Relaxed structures from a DFT study of these cases:
- Mg on Ga's site with added H near the interface of amorphous SiO2 on amorphous InGaZnO4 (model 2)
- Mg on Ga's site near the interface of amorphous SiO2 on amorphous InGaZnO4 (model 2)

They can include metastable forms and reference structures, such as a clean host or a free molecule. Learned potentials proposed many of the starting structures, and made any amorphous part.

A periodic cell (Ga19HIn20MgO150Si35Zn20), relaxed in r2SCAN:
246
Lattice="11 0 0 0 11 0 0 0 26.7144" pbc="T T T"
In 8.4 5.786 0.097
O 3.514 9.042 0.147
In 10.983 9.023 0.068
Zn 9.024 1.15 0.232
O 6.99 1.448 0.151
O 7.246 3.949 0.534
Zn 10.726 3.504 0.608
O 6.704 6.908 0.744
O 6.793 9.486 0.899
Zn 5.904 0.183 1.006
O 9.733 10.536 1
Ga 2.537 10.509 1.097
Zn 2.652 7.555 1.239
O 9.714 7.797 1.293
Zn 2.35 2.538 1.717
O 3.947 6.231 1.687
O 4.218 0.044 1.783
O 9.543 2.4 1.796
O 1.428 9.169 1.809
O 1.017 4.065 2.006
O 1.609 0.839 2.146
O 9.072 5.314 2.103
In 8.473 9.226 2.269
Zn 10.69 6.553 2.359
Zn 10.553 0.712 2.453
In 7.883 3.42 2.578
In 5.71 6.645 2.587
O 1.471 6.827 2.936
O 3.528 3.313 2.958
In 2.82 5.23 3.176
O 6.593 1.974 3.327
Ga 4.547 10.246 3.447
O 7.46 7.623 3.451
O 6.737 5.051 3.643
Ga 1.604 8.584 3.636
O 8.931 10.801 3.561
O 3.511 8.745 3.701
O 6.352 10.17 3.718
In 0.032 3.608 3.774
Ga 8.476 5.963 3.843
Zn 4.812 2.374 4.004
Zn 1.908 0.812 4.231
O 0.171 1.644 4.259
Ga 7.337 0.655 4.434
O 9.12 4.042 4.408
O 4.421 6.247 4.418
O 10.048 6.719 4.435
O 3.833 0.611 4.468
O 0.891 10.014 4.61
O 1.524 4.63 5.046
Zn 6.861 8.674 5.08
Zn 10.093 0.125 5.162
Ga 5.721 5.135 5.325
Ga 3.688 7.705 5.446
O 1.762 7.78 5.535
O 4.565 3.639 5.577
O 8.616 1.315 5.669
O 5.017 8.996 5.946
O 6.153 0.963 6.112
Ga 2.762 3.631 6.103
In 0.236 6.329 6.119
O 6.653 6.714 6.113
O 8.219 9.556 6.143
O 2.424 1.805 6.329
In 9.032 3.2 6.424
O 7.026 4.216 6.435
In 4.277 0.07 6.492
Ga 1.069 9.489 6.46
O -0.001 10.997 6.94
O 3.934 6.715 7.043
O 9.53 5.249 7.108
Zn 6.093 2.653 7.185
Zn 7.761 0.363 7.301
Ga 7.734 5.765 7.303
O 2.661 9.9 7.262
Ga 0.94 1.48 7.435
O 10.886 2.983 7.444
Zn 5.568 7.761 7.434
O 10.818 8.344 7.421
Ga 8.998 8.82 7.592
O 2.7 4.23 7.824
O 8.002 2.268 8.138
O 0.988 6.136 8.179
Ga 2.924 6.03 8.404
O 8.246 7.302 8.351
O 4.846 0.085 8.506
Zn 10.975 4.514 8.629
O 5.224 2.801 8.842
O 8.306 10.081 8.81
Zn 3.245 2.777 8.916
O 1.74 1.527 9.119
O 6.905 5.342 9.145
In 3.623 9.516 9.118
Ga 0.612 7.87 9.204
O 5.43 8.31 9.206
H 6.366 6.145 9.278
O 2.502 7.759 9.498
Ga 8.546 2.691 9.823
O 4.003 5.684 9.891
Ga 8.757 6.213 9.856
O 0.466 9.638 9.989
Zn 9.772 10.571 10.028
O 9.412 4.424 10.087
O 9.925 1.518 10.195
Mg 5.347 4.27 10.22
In 5.093 1.176 10.284
O 10.328 7.139 10.283
In 6.987 8.953 10.389
Ga 0.657 2.012 10.521
O 3.836 2.884 10.852
O 0.991 3.833 10.857
O 3.516 10.621 10.952
O 7.273 2.273 11.108
Ga 3.733 7.049 11.158
O 7.869 7.101 11.209
O 6.077 10.645 11.348
O 8.694 9.761 11.546
Ga 2.68 3.988 11.695
In 1.586 10.134 11.668
O 5.304 7.879 11.944
Zn 10.549 4.699 11.965
O 0.974 1.131 12.081
O 5.661 4.778 12.13
O 2.712 8.311 12.197
O 2.89 5.75 12.3
In 9.651 7.987 12.297
In 7.624 0.5 12.414
Zn 6.843 3.435 12.784
In 6.699 6.426 12.85
In 4.393 9.675 12.755
O 10.767 6.334 12.88
Zn 1.493 7.042 13.177
O 0.327 9.1 13.252
O 2.647 3.435 13.447
O 6.238 1.808 13.546
O 8.156 4.755 13.513
O 10.38 3.455 13.624
O 2.478 10.51 13.746
O 9.025 0.717 13.816
In 1.013 2.115 13.896
O 8.154 7.64 13.873
In 3.65 5.097 14.202
O 5.578 10.458 14.236
Si 1.175 9.872 14.438
O 5.358 6.313 14.534
Si 9.208 4.096 14.584
Si 5.639 0.966 14.805
O 0.221 0.095 14.967
O 2.296 6.527 15.041
Si 9.575 0.014 15.126
O 4.2 1.563 15.269
O 8.281 3.045 15.414
Si 8.207 8.151 15.408
O 9.039 9.523 15.372
O 1.676 2.487 15.749
O 4.075 8.309 15.731
O 1.471 8.918 15.699
O 9.889 4.989 15.779
Si 5.35 7.316 15.829
O 6.666 8.215 15.932
Si 2.559 7.78 16.047
O 6.643 1.115 16.088
Si 3.203 2.459 16.152
O 3.926 4.029 16.154
O 9.258 0.845 16.468
Si 8.017 1.873 16.494
O 8.943 7.24 16.501
Si 9.435 5.833 17.091
O 5.127 6.276 17.059
Si 4.678 4.775 17.447
O 2.495 7.512 17.629
O 3.2 2.005 17.692
O 5.941 3.902 17.863
O 8.251 5.094 17.914
O 8.014 2.448 18.003
O 10.588 6.153 18.181
O 0.771 0.801 18.407
Si 7.422 3.851 18.521
O 3.645 4.818 18.663
Si 2.041 1.793 18.79
Si 2.569 7.92 19.192
O 1.404 3.197 19.276
O 9.885 9.788 19.252
O 2.989 9.458 19.447
Si 10.872 0.069 19.558
Si 10.865 6.548 19.735
O 1.136 7.536 19.813
O 2.911 1.087 19.967
O 3.656 7.048 19.993
O 7.379 3.879 20.132
Si 3.803 5.458 20.151
O 9.935 1.147 20.349
O 9.688 7.434 20.435
O 0.128 5.153 20.538
Si 2.57 10.611 20.519
Si 9.301 9.001 20.597
O 0.972 10.525 20.63
Si 1.268 4.001 20.675
O 5.264 5.25 20.734
O 2.662 4.754 21.044
O 7.708 9.064 20.956
Si 6.496 4.447 21.37
Si 9.403 0.599 21.789
O 1.005 2.87 21.801
O 9.831 9.988 21.832
O 7.78 0.549 21.893
O 3.205 10.482 21.971
O 5.867 3.24 22.242
Si 7.251 10.022 22.217
O 7.34 5.466 22.264
O 5.66 9.881 22.317
O 10.045 1.523 22.944
Si 4.407 10.608 23.019
Si 0.469 2.266 23.19
O 4.878 1.103 23.395
O 9.615 4.979 23.412
O 8.813 7.4 23.371
Si 8.258 5.875 23.528
Si 5.31 2.633 23.612
O 7.851 9.736 23.706
O 1.388 1.213 24.032
O 3.955 3.368 24.183
O 0.475 3.478 24.245
O 0.934 6.006 24.284
Si 8.87 8.665 24.383
O 3.887 9.91 24.37
Si 10.774 4.892 24.507
O 6.465 2.828 24.747
O 3.21 7.347 24.806
O 10.309 9.165 24.842
O 7.553 5.636 24.933
Si 2.05 6.373 25.397
Si 3.994 8.657 25.373
O 5.576 8.319 25.453
Si 1.208 1.262 25.657
Si 3.465 3.523 25.715
O 8.155 8.185 25.79
O 2.751 4.957 25.917
O 10.23 4.909 26.058
O 10.787 1.823 26.199
O 2.384 2.358 26.254
O 1.531 10.8 26.259
Si 6.374 2.909 26.369
Si 6.733 8.253 26.547
O 1.294 7.144 26.6
O 4.766 3.178 26.666

A periodic cell (Ga19HIn20MgO150Si35Zn20, charge +1, net moment 1 μB), relaxed in r2SCAN:
246
Lattice="11 0 0 0 11 0 0 0 26.7144" pbc="T T T"
In 8.358 5.746 0.069
In 10.967 9.03 0.079
O 3.515 9.072 0.135
Zn 8.996 1.156 0.233
O 6.955 1.431 0.171
O 7.221 3.926 0.542
Zn 10.704 3.509 0.613
O 6.691 6.887 0.739
Zn 5.848 0.128 0.933
O 6.768 9.457 0.913
O 9.71 10.551 1.017
Ga 2.521 10.523 1.094
Zn 2.659 7.577 1.221
O 9.72 7.83 1.339
Zn 2.323 2.556 1.7
O 3.937 6.248 1.696
O 4.198 0.061 1.795
O 9.525 2.411 1.811
O 1.432 9.174 1.81
O 0.988 4.082 2.028
O 9.043 5.326 2.101
O 1.585 0.854 2.155
Zn 10.685 6.533 2.335
In 8.459 9.243 2.277
Zn 10.529 0.732 2.451
In 7.871 3.436 2.591
In 5.705 6.657 2.585
O 1.451 6.825 2.947
O 3.466 3.316 2.997
In 2.799 5.245 3.169
O 6.588 2.025 3.422
O 7.441 7.644 3.465
Ga 4.526 10.258 3.455
Ga 1.589 8.579 3.625
O 8.893 10.836 3.574
O 6.731 5.075 3.666
O 3.497 8.75 3.707
In 0.028 3.599 3.799
Ga 8.472 5.992 3.837
O 6.324 10.192 3.76
Zn 4.781 2.384 3.977
Zn 1.872 0.793 4.202
O 0.141 1.636 4.298
O 9.117 4.051 4.428
O 4.401 6.24 4.422
O 3.8 0.629 4.478
Ga 7.324 0.66 4.456
O 10.043 6.709 4.464
O 0.871 9.999 4.608
O 1.52 4.62 5.111
Zn 6.845 8.686 5.107
Zn 10.042 0.102 5.166
Ga 5.709 5.173 5.337
Ga 3.672 7.706 5.443
O 1.752 7.768 5.545
O 4.587 3.61 5.625
O 8.576 1.334 5.732
O 4.975 9.021 5.948
Ga 2.758 3.618 6.14
In 0.238 6.309 6.143
O 8.248 9.553 6.128
O 6.115 0.916 6.232
O 6.617 6.759 6.154
O 2.365 1.804 6.385
In 8.987 3.251 6.434
Ga 1.04 9.453 6.447
In 4.217 0.059 6.485
O 7.014 4.262 6.456
O 10.937 10.942 6.933
O 3.95 6.684 7.028
Zn 5.976 2.702 7.067
O 9.518 5.287 7.177
Zn 7.771 0.37 7.33
Ga 7.725 5.823 7.318
O 2.632 9.873 7.254
Ga 0.825 1.456 7.417
O 10.807 2.981 7.488
Zn 5.501 7.813 7.477
O 10.828 8.294 7.452
Ga 9.012 8.838 7.599
O 2.903 4.093 7.911
O 7.915 2.313 8.205
O 1.079 6.058 8.196
Ga 3.002 5.945 8.398
O 8.195 7.364 8.39
O 4.28 0.641 8.569
Zn 10.985 4.496 8.711
Zn 3.217 2.383 8.765
O 8.329 10.12 8.801
O 5.671 2.848 8.959
O 5.408 8.805 9.05
O 1.549 1.416 9.129
O 6.957 5.357 9.184
Ga 0.651 7.836 9.221
In 3.472 9.706 9.168
H 6.345 6.109 9.283
O 2.539 7.79 9.525
O 4.218 5.833 9.813
Ga 8.486 2.724 9.896
Ga 8.755 6.223 9.854
O 0.498 9.619 10.005
Zn 9.788 10.537 10.041
O 9.387 4.422 10.141
O 9.81 1.495 10.278
Mg 5.39 4.339 10.297
O 10.346 7.104 10.269
In 5.178 1.226 10.432
In 6.963 8.943 10.408
Ga 0.547 1.988 10.534
O 3.874 2.944 10.617
O 0.946 3.813 10.783
Ga 3.697 7.105 11.103
O 3.532 10.659 11.057
O 7.239 2.305 11.199
O 7.873 7.097 11.22
O 6.125 10.662 11.369
O 8.697 9.735 11.543
Ga 2.65 3.942 11.571
In 1.575 10.135 11.719
O 5.323 7.903 11.852
Zn 10.522 4.702 11.968
O 0.965 1.138 12.082
O 2.87 5.713 12.147
O 5.57 4.749 12.289
In 9.67 7.988 12.317
O 2.719 8.294 12.252
In 7.678 0.484 12.454
In 4.378 9.639 12.822
Zn 6.852 3.427 12.903
O 10.786 6.335 12.877
In 6.718 6.444 12.857
Zn 1.535 6.957 13.189
O 0.294 9.152 13.235
O 2.728 3.368 13.303
O 8.172 4.767 13.502
O 6.224 1.768 13.553
O 10.395 3.468 13.616
O 9.106 0.723 13.815
O 2.473 10.495 13.777
In 1.04 2.124 13.881
O 8.168 7.656 13.879
In 3.809 5.032 14.02
O 5.596 10.425 14.259
O 5.396 6.367 14.504
Si 1.167 9.841 14.456
Si 9.223 4.1 14.585
Si 5.636 0.936 14.828
O 0.259 0.072 15.037
O 2.413 6.439 14.963
Si 9.611 0.019 15.15
O 4.19 1.531 15.265
O 8.273 3.037 15.377
Si 8.216 8.166 15.421
O 9.044 9.539 15.377
O 1.446 8.785 15.63
O 1.708 2.58 15.692
O 4.076 8.31 15.706
O 9.886 4.985 15.784
Si 5.367 7.338 15.823
O 6.678 8.243 15.941
Si 2.583 7.696 15.994
O 6.651 1.113 16.094
Si 3.225 2.487 16.129
O 3.993 4.024 16.083
O 9.27 0.865 16.471
Si 8.022 1.883 16.492
O 8.955 7.244 16.498
O 5.155 6.277 17.029
Si 9.437 5.837 17.099
Si 4.698 4.774 17.404
O 2.501 7.45 17.578
O 3.182 2.032 17.663
O 5.954 3.901 17.846
O 8.247 5.11 17.917
O 8.034 2.467 17.991
O 10.595 6.145 18.18
O 0.767 0.804 18.382
Si 7.426 3.859 18.522
O 3.65 4.81 18.608
Si 2.037 1.793 18.773
Si 2.582 7.899 19.136
O 9.877 9.792 19.24
O 1.398 3.188 19.276
O 2.993 9.443 19.375
Si 10.876 0.066 19.538
Si 10.88 6.547 19.732
O 1.156 7.527 19.778
O 2.921 1.067 19.926
O 3.679 7.04 19.936
O 7.386 3.863 20.132
Si 3.815 5.449 20.099
O 9.955 1.149 20.343
O 9.712 7.439 20.436
O 0.139 5.155 20.541
Si 2.582 10.584 20.466
Si 9.314 9.004 20.593
O 0.985 10.502 20.589
Si 1.279 4.003 20.669
O 5.274 5.237 20.685
O 2.68 4.755 21.006
O 7.723 9.059 20.962
Si 6.494 4.449 21.358
Si 9.418 0.602 21.781
O 1.03 2.886 21.813
O 9.849 9.992 21.826
O 7.795 0.548 21.893
O 3.22 10.442 21.918
O 7.337 5.48 22.24
Si 7.264 10.021 22.217
O 5.857 3.263 22.253
O 5.675 9.883 22.317
O 10.054 1.532 22.935
Si 4.401 10.602 22.985
Si 0.474 2.276 23.188
O 4.841 1.109 23.355
O 9.595 4.964 23.419
O 8.818 7.389 23.384
Si 8.242 5.87 23.515
Si 5.285 2.631 23.604
O 7.857 9.732 23.711
O 1.382 1.22 24.043
O 3.933 3.364 24.19
O 0.469 3.48 24.257
O 0.91 6.013 24.297
O 3.881 9.91 24.344
Si 8.868 8.658 24.389
Si 10.758 4.891 24.509
O 6.431 2.798 24.758
O 3.191 7.354 24.817
O 7.515 5.623 24.911
O 10.302 9.166 24.858
Si 2.031 6.379 25.404
Si 3.985 8.667 25.357
O 5.566 8.319 25.452
Si 1.183 1.271 25.662
Si 3.443 3.528 25.718
O 8.152 8.171 25.8
O 2.734 4.963 25.927
O 10.209 4.91 26.064
O 10.761 1.829 26.212
O 2.356 2.369 26.273
O 1.505 10.811 26.271
Si 6.34 2.889 26.375
Si 6.723 8.234 26.543
O 1.281 7.146 26.616
O 4.737 3.176 26.681

A periodic cell (Ga19HIn20MgO150Si35Zn20, charge +2), relaxed in r2SCAN:
246
Lattice="11 0 0 0 11 0 0 0 26.7144" pbc="T T T"
In 8.347 5.725 0.044
In 10.987 9.042 0.089
Zn 9.004 1.177 0.226
O 6.97 1.435 0.17
O 3.519 9.056 0.159
O 7.223 3.924 0.545
Zn 10.721 3.523 0.599
O 6.702 6.881 0.749
Zn 5.861 0.126 0.908
O 6.788 9.457 0.915
Ga 2.545 10.525 1.108
O 9.72 10.58 1.057
Zn 2.653 7.577 1.237
O 9.744 7.882 1.376
Zn 2.341 2.553 1.687
O 3.935 6.244 1.69
O 4.224 0.058 1.795
O 9.541 2.423 1.807
O 1.438 9.191 1.825
O 1.012 4.08 2.013
O 9.062 5.342 2.083
O 1.619 0.853 2.199
Zn 10.69 6.549 2.337
In 8.441 9.242 2.306
Zn 10.55 0.75 2.466
In 7.876 3.433 2.584
In 5.709 6.642 2.584
O 1.472 6.844 2.919
O 3.476 3.301 2.995
In 2.807 5.239 3.169
O 6.603 2.023 3.429
O 7.45 7.633 3.47
Ga 4.564 10.252 3.451
Ga 1.593 8.595 3.642
O 8.946 10.856 3.574
O 6.742 5.065 3.653
O 3.504 8.765 3.715
In 0.036 3.614 3.777
Ga 8.483 5.983 3.827
O 6.373 10.181 3.752
Zn 4.795 2.388 4.001
Zn 1.913 0.855 4.291
O 0.133 1.634 4.255
O 9.125 4.044 4.409
O 4.415 6.242 4.412
O 10.063 6.701 4.439
O 3.858 0.612 4.495
Ga 7.321 0.669 4.478
O 0.858 10.02 4.627
O 1.523 4.644 5.071
Zn 6.875 8.659 5.12
Zn 10.075 0.056 5.175
Ga 5.716 5.146 5.331
Ga 3.682 7.704 5.436
O 1.753 7.775 5.521
O 4.577 3.625 5.61
O 8.644 1.296 5.717
O 5.021 8.998 5.94
Ga 2.759 3.638 6.112
In 0.237 6.314 6.14
O 6.619 6.73 6.15
O 8.321 9.527 6.091
O 6.192 0.916 6.22
O 2.323 1.821 6.245
In 9.03 3.25 6.419
O 7.037 4.232 6.43
In 4.302 0.016 6.493
Ga 1.062 9.458 6.463
O 10.978 10.98 6.933
O 3.933 6.684 7.021
O 9.527 5.289 7.142
Zn 6.1 2.676 7.186
O 2.67 9.854 7.227
Zn 7.848 0.37 7.342
Ga 7.731 5.792 7.312
Ga 0.88 1.5 7.404
O 10.842 8.31 7.448
O 10.843 3.006 7.469
Zn 5.509 7.769 7.478
Ga 9.018 8.808 7.599
O 2.797 4.11 7.886
O 7.959 2.296 8.145
O 1.059 6.083 8.194
Ga 2.981 5.958 8.398
O 8.194 7.338 8.378
O 4.33 0.554 8.554
Zn 0.023 4.49 8.727
Zn 3.367 2.484 8.797
O 8.343 10.101 8.784
O 5.35 2.892 8.899
O 5.411 8.751 9.049
O 1.669 1.51 9.084
O 6.955 5.313 9.163
Ga 0.648 7.847 9.228
In 3.482 9.679 9.168
H 6.327 6.05 9.266
O 2.534 7.782 9.523
O 4.18 5.806 9.818
Ga 8.506 2.708 9.851
Ga 8.746 6.21 9.855
O 0.511 9.642 9.985
Zn 9.785 10.541 10.044
O 9.386 4.417 10.119
O 9.867 1.504 10.192
Mg 5.338 4.304 10.304
O 10.327 7.129 10.266
In 5.166 1.23 10.425
In 6.948 8.924 10.416
Ga 0.604 1.993 10.495
O 3.815 2.902 10.76
O 0.93 3.83 10.778
O 3.525 10.649 11.049
O 7.218 2.288 11.122
Ga 3.693 7.09 11.115
O 7.861 7.087 11.214
O 6.108 10.65 11.35
O 8.687 9.737 11.53
Ga 2.603 3.958 11.627
In 1.571 10.135 11.719
O 5.314 7.899 11.853
Zn 10.482 4.668 11.973
O 0.962 1.143 12.058
O 2.864 5.723 12.182
O 2.711 8.295 12.247
O 5.576 4.749 12.266
In 9.647 7.989 12.317
In 7.636 0.466 12.459
O 10.787 6.328 12.831
In 4.367 9.637 12.819
Zn 6.851 3.427 12.863
In 6.702 6.432 12.857
Zn 1.52 6.977 13.204
O 0.293 9.124 13.238
O 2.664 3.396 13.362
O 6.21 1.781 13.527
O 8.184 4.76 13.463
O 10.387 3.46 13.62
O 9.088 0.736 13.787
O 2.454 10.499 13.771
In 1.008 2.093 13.888
O 8.158 7.643 13.874
In 3.765 5.045 14.073
O 5.599 10.441 14.233
O 5.373 6.363 14.503
Si 1.151 9.842 14.456
Si 9.209 4.102 14.58
Si 5.623 0.952 14.811
O 0.232 0.08 15.004
O 2.373 6.464 14.981
Si 9.582 0.03 15.127
O 4.177 1.541 15.249
O 9.011 9.552 15.345
O 8.246 3.052 15.366
Si 8.203 8.167 15.414
O 1.686 2.551 15.701
O 4.063 8.317 15.701
O 1.434 8.815 15.651
O 9.868 5 15.769
Si 5.348 7.336 15.824
O 6.665 8.233 15.932
Si 2.567 7.72 16.014
O 6.635 1.126 16.076
Si 3.208 2.475 16.134
O 3.959 4.022 16.098
O 9.253 0.879 16.446
Si 8.004 1.896 16.482
O 8.964 7.265 16.491
O 5.125 6.276 17.026
Si 9.423 5.848 17.093
Si 4.675 4.774 17.416
O 2.496 7.472 17.594
O 3.166 2.01 17.664
O 5.935 3.901 17.843
O 8.218 5.124 17.891
O 8.024 2.479 17.98
O 10.575 6.141 18.184
O 0.753 0.794 18.4
Si 7.412 3.87 18.51
O 3.633 4.811 18.622
Si 2.025 1.783 18.784
Si 2.566 7.904 19.159
O 1.391 3.184 19.278
O 9.868 9.785 19.263
O 2.979 9.445 19.41
Si 10.863 0.062 19.561
Si 10.863 6.542 19.737
O 1.134 7.529 19.784
O 2.912 1.068 19.941
O 3.657 7.038 19.957
O 7.38 3.878 20.12
Si 3.799 5.448 20.115
O 9.935 1.141 20.364
O 9.693 7.428 20.448
O 0.128 5.149 20.544
Si 2.569 10.59 20.494
Si 9.301 8.994 20.61
O 0.971 10.512 20.621
Si 1.268 3.997 20.671
O 5.262 5.24 20.696
O 2.668 4.746 21.02
O 7.71 9.051 20.984
Si 6.494 4.46 21.35
Si 9.407 0.592 21.803
O 1.015 2.877 21.814
O 7.785 0.54 21.927
O 9.834 9.979 21.851
O 3.204 10.458 21.95
O 7.346 5.497 22.222
Si 7.25 10.014 22.235
O 5.873 3.271 22.257
O 5.66 9.879 22.339
O 10.052 1.518 22.959
Si 4.394 10.611 23.005
Si 0.471 2.268 23.191
O 4.845 1.117 23.372
O 9.598 4.956 23.413
O 8.849 7.386 23.402
Si 8.251 5.871 23.498
Si 5.292 2.639 23.602
O 7.835 9.713 23.735
O 1.388 1.217 24.05
O 3.941 3.377 24.193
O 0.473 3.475 24.263
O 0.912 6.016 24.301
Si 8.867 8.658 24.4
O 3.884 9.924 24.378
Si 10.763 4.888 24.501
O 6.437 2.805 24.759
O 3.194 7.357 24.83
O 7.507 5.62 24.889
O 10.289 9.204 24.885
Si 2.031 6.381 25.407
Si 3.991 8.667 25.37
O 5.572 8.319 25.469
Si 1.193 1.272 25.665
Si 3.449 3.535 25.718
O 8.168 8.146 25.815
O 2.73 4.965 25.936
O 10.208 4.913 26.056
O 10.772 1.828 26.223
O 2.365 2.369 26.28
O 1.511 10.818 26.298
Si 6.341 2.89 26.372
O 1.279 7.156 26.62
Si 6.736 8.227 26.551
O 4.741 3.177 26.686

A periodic cell (Ga19HIn20MgO150Si35Zn20, charge +2), relaxed in r2SCAN:
246
Lattice="11 0 0 0 11 0 0 0 26.7144" pbc="T T T"
In 8.316 5.666 0.017
O 1.33 6.982 0.07
In -0.001 9.091 0.059
O 3.58 9.145 0.143
Zn 8.952 1.117 0.215
O 6.946 1.361 0.198
O 7.219 3.879 0.547
Zn 10.646 3.419 0.566
O 6.732 6.88 0.69
O 6.832 9.438 0.928
Zn 5.86 0.071 1.042
O 9.74 10.557 1.003
Ga 2.54 10.564 1.1
Zn 2.779 7.682 1.256
O 9.888 7.83 1.337
Zn 2.259 2.627 1.635
Zn 0.032 6.282 1.659
O 4.005 6.324 1.72
O 9.489 2.379 1.78
O 1.497 9.172 1.81
O 4.188 0.091 1.878
O 0.906 4.167 1.937
O 9.125 5.356 2.035
O 1.548 0.898 2.1
In 8.582 9.214 2.248
Zn 10.493 0.766 2.465
In 7.934 3.501 2.622
In 5.805 6.736 2.562
O 3.382 3.356 2.957
O 1.382 6.758 3.028
In 2.899 5.335 3.22
O 6.601 2.084 3.404
O 7.531 7.721 3.416
O 8.915 10.859 3.547
O 6.848 5.168 3.604
Ga 1.526 8.52 3.634
Ga 4.495 10.288 3.558
Ga 8.677 6.109 3.744
O 3.458 8.775 3.739
In 0.166 3.629 3.814
O 6.307 10.255 3.784
Zn 4.755 2.398 3.851
Zn 1.853 0.709 4.089
O 0.209 1.665 4.341
Ga 7.35 0.709 4.413
O 9.26 4.121 4.405
O 4.48 6.329 4.417
O 3.74 0.686 4.546
O 0.857 9.979 4.6
O 9.891 6.902 4.823
Zn 6.916 8.747 5.087
Zn 10.026 0.088 5.181
O 1.632 4.621 5.159
Ga 5.815 5.243 5.24
O 4.641 3.687 5.44
Ga 3.708 7.779 5.452
O 1.782 7.805 5.606
O 8.578 1.384 5.698
O 4.991 9.111 5.962
Ga 2.911 3.649 6.12
O 6.653 6.871 6.093
O 8.303 9.644 6.119
In 0.282 6.311 6.208
O 6.1 0.995 6.264
O 7.095 4.354 6.332
In 9.029 3.3 6.412
Ga 1.105 9.47 6.468
In 4.241 0.131 6.576
O 2.53 1.925 6.716
Zn 5.982 2.817 6.943
O 10.985 10.957 6.911
O 3.97 6.766 7.035
Ga 7.802 5.956 7.206
Zn 7.753 0.473 7.337
O 9.55 5.309 7.303
O 2.647 9.992 7.36
Ga 0.828 1.465 7.457
O 10.826 2.988 7.496
Zn 5.556 7.834 7.462
O 10.877 8.325 7.533
Ga 9.061 8.902 7.577
O 3.368 4.176 7.945
O 7.81 2.466 8.141
O 1.197 5.865 8.124
O 4.779 3.739 8.244
O 8.166 7.463 8.401
Ga 3.017 6.201 8.464
H 7.206 4.313 8.661
O 4.434 0.682 8.762
Zn 3.17 2.227 8.819
Zn 10.94 4.494 8.772
O 8.355 10.18 8.778
O 7.069 5.232 8.956
O 5.37 8.729 9.082
O 1.44 1.38 9.222
Ga 0.568 7.974 9.31
In 3.553 9.75 9.265
O 2.44 7.876 9.505
Ga 8.693 6.161 9.794
Ga 8.329 2.746 9.88
O 4.109 5.904 9.916
O 0.352 9.67 10.125
Mg 5.322 4.393 10.225
O 9.343 4.383 10.198
O 10.324 7.016 10.243
In 7.048 8.925 10.22
Zn 9.657 10.615 10.172
O 9.622 1.552 10.411
Ga 0.404 1.987 10.593
O 3.817 2.943 10.607
In 5.051 1.242 10.798
O 6.7 2.834 10.766
O 0.886 3.789 10.797
O 6.348 10.732 11.129
O 7.774 7.017 11.161
Ga 3.622 7.079 11.241
O 3.552 10.58 11.251
Ga 2.588 3.908 11.58
O 8.661 9.577 11.567
In 1.51 10.146 11.771
Zn 10.408 4.635 11.956
O 0.874 1.125 12.13
O 5.172 7.889 12.055
O 2.762 5.664 12.208
In 9.637 7.881 12.297
O 2.51 8.219 12.298
O 5.424 4.785 12.35
Zn 6.794 3.432 12.728
In 7.431 10.848 12.818
O 10.675 6.24 12.926
In 6.654 6.441 12.85
In 4.124 9.408 13.137
O 0.145 9.18 13.241
O 6.127 1.754 13.344
O 2.707 3.301 13.302
Zn 1.43 6.793 13.265
O 8.108 4.694 13.486
O 10.326 3.385 13.597
In 1.01 2.129 13.919
O 8.078 7.708 13.873
O 2.357 10.441 13.88
O 8.896 0.498 13.966
In 3.842 4.967 13.992
O 5.617 10.475 14.123
Si 1.01 9.777 14.493
Si 9.181 4.054 14.573
O 5.419 6.311 14.56
Si 5.565 1.024 14.704
O 2.389 6.333 14.99
O 0.159 0.015 15.134
O 4.114 1.551 15.158
Si 9.525 10.883 15.299
O 8.295 2.999 15.436
Si 8.112 8.088 15.462
O 3.978 8.318 15.485
O 1.307 8.645 15.588
O 9.082 9.363 15.584
O 1.678 2.604 15.725
O 9.902 4.971 15.718
Si 5.294 7.366 15.786
Si 2.517 7.641 15.95
O 6.557 8.343 15.895
O 6.565 1.155 15.963
Si 3.208 2.504 16.117
O 4.008 4.019 16.085
Si 7.94 1.835 16.502
O 8.602 6.992 16.508
O 9.136 0.76 16.578
O 4.99 6.391 17.034
Si 9.453 5.751 17.079
Si 4.701 4.835 17.385
O 2.554 7.512 17.539
O 3.221 1.99 17.629
O 6.074 4.12 17.729
O 7.82 2.326 18.021
O 10.632 6.299 18.04
O 8.537 4.857 18.051
O 0.797 0.801 18.355
Si 7.438 3.797 18.539
O 3.714 4.758 18.634
Si 2.069 1.785 18.749
Si 2.622 7.918 19.111
O 1.435 3.187 19.233
O 9.902 9.805 19.206
O 3.037 9.457 19.361
Si 10.902 0.072 19.517
Si 10.897 6.585 19.633
O 1.192 7.537 19.733
O 2.95 1.079 19.912
O 3.714 7.036 19.888
O 7.294 3.794 20.132
Si 3.821 5.45 20.111
O 9.979 1.16 20.314
O 0.118 5.159 20.392
O 9.734 7.453 20.371
Si 2.613 10.594 20.451
Si 1.26 4.021 20.609
Si 9.335 9.014 20.554
O 1.015 10.51 20.566
O 5.245 5.242 20.779
O 7.748 9.055 20.938
O 2.637 4.797 20.982
Si 6.482 4.427 21.381
Si 9.428 0.61 21.749
O 0.994 2.929 21.778
O 9.872 10.002 21.788
O 7.806 0.544 21.86
O 3.259 10.453 21.896
O 7.403 5.449 22.195
Si 7.295 10.013 22.198
O 5.88 3.242 22.295
O 5.709 9.844 22.32
O 10.052 1.545 22.907
Si 4.432 10.567 22.973
Si 0.473 2.287 23.156
O 8.841 7.396 23.347
O 4.889 1.058 23.385
O 9.661 4.994 23.408
Si 8.286 5.871 23.471
Si 5.318 2.583 23.63
O 7.915 9.744 23.689
O 1.377 1.21 24.001
O 3.955 3.305 24.204
O 0.493 3.472 24.254
O 3.864 9.849 24.301
O 0.969 6.003 24.383
Si 8.918 8.657 24.359
Si 10.799 4.889 24.517
O 6.454 2.756 24.791
O 10.366 9.139 24.826
O 7.531 5.61 24.85
O 3.213 7.327 24.961
O 5.611 8.352 25.448
Si 4.026 8.674 25.374
Si 2.089 6.301 25.508
Si 1.167 1.235 25.618
Si 3.468 3.447 25.728
O 8.207 8.181 25.777
O 2.796 4.889 25.981
O 10.225 4.899 26.069
O 10.735 1.774 26.161
O 2.339 2.322 26.256
O 1.512 10.784 26.252
Si 6.344 2.816 26.406
Si 6.784 8.248 26.523
O 4.737 3.072 26.709
